Relaxed surfaces of Cu2ZnSiTe2Se2 (C2)

Miller indices refer to the conventional cell with roughly a = 12.9 Å, b = 5.8 Å, c = 5.8 Å, beta = 116.0°. A slab's termination, or an adsorbate's site, needn't be the most stable one. Unless it was free, the lattice is the bulk crystal's, which may come from another functional.

A (111) slab (8 Cu, 8 Se, 4 Si, 8 Te and 4 Zn atoms), relaxed in r2SCAN+rVV10 with the first 9 atoms held:
32
Lattice="6.9325 0 0 -0.0853 8.0216 0 0 0 27.4328" pbc="T T F"
Cu 4.378 7.934 12.734
Zn 1.022 2.086 12.799
Cu 4.564 4.172 12.935
Si 1.065 5.949 12.92
Se 3.242 6.034 13.629
Te 3.48 2.026 13.72
Se 6.84 4.112 13.653
Te 6.709 7.937 13.713
Cu 6.708 3.931 16.029
Te 5.959 1.686 6.944
Si 5.788 1.87 9.249
Cu 2.095 3.834 9.92
Zn 5.541 6.107 10.002
Cu 2.306 0.19 10.054
Se 4.559 0.148 10.345
Te 4.492 3.841 10.34
Se 0.904 1.959 10.372
Te 1.132 6.032 10.352
Zn 3.224 6.035 16.136
Cu 6.91 0.119 16.244
Si 3.388 1.903 16.233
Se 5.597 2.008 16.914
Se 2.226 0.062 17.037
Te 5.707 6.031 17.011
Te 2.07 3.863 17.139
Zn 5.14 2.148 19.292
Cu 2.466 7.461 19.291
Cu 2.578 4.685 19.464
Si 5.801 6.005 19.54
Se 0.971 6.075 20.443
Se 4.676 4.199 20.471
Te 4.573 7.994 20.603

A (111) slab (12 Cu, 12 Se, 6 Si, 12 Te and 6 Zn atoms), relaxed in r2SCAN+rVV10 with the first 14 atoms held:
48
Lattice="6.9325 0 0 -0.0853 8.0216 0 0 0 34.0224" pbc="T T F"
Cu 6.708 3.931 16.029
Zn 3.267 6.104 16.094
Cu 6.894 0.169 16.23
Si 3.395 1.946 16.215
Se 2.238 0.109 16.948
Se 5.572 2.031 16.924
Te 2.107 3.934 17.008
Te 5.724 6.045 17.014
Cu 2.02 7.95 19.324
Zn 5.597 2.102 19.388
Cu 2.206 4.188 19.524
Si 5.64 5.965 19.51
Se 4.483 4.128 20.243
Se 0.884 6.05 20.219
Te 6.276 1.29 6.993
Si 5.876 1.735 9.241
Cu 2.07 3.801 9.904
Zn 5.566 6.082 9.908
Cu 2.294 0.203 10.081
Te 4.5 3.798 10.069
Se 4.554 0.098 10.328
Te 1.146 6.021 10.337
Se 0.893 1.951 10.495
Cu 4.524 4.124 12.622
Cu 4.315 7.913 12.702
Zn 0.945 2.099 12.924
Si 1.056 5.942 12.901
Se 6.721 4.14 13.635
Se 3.257 5.963 13.586
Te 3.457 2.031 13.678
Te 6.641 7.914 13.728
Te 1.116 2.044 20.295
Te 4.344 7.976 20.33
Cu 4.387 3.993 22.628
Zn 0.883 6.069 22.723
Si 1.039 1.932 22.818
Cu 4.566 0.177 22.851
Se 3.248 2.064 23.501
Se 6.816 0.093 23.632
Te 3.365 6.079 23.604
Te 6.667 3.896 23.733
Zn 2.787 2.189 25.878
Cu 0.128 7.498 25.888
Cu 0.24 4.717 26.06
Si 3.46 6.042 26.133
Se 5.564 6.109 27.034
Se 2.337 4.237 27.068
Te 2.321 0.012 27.193
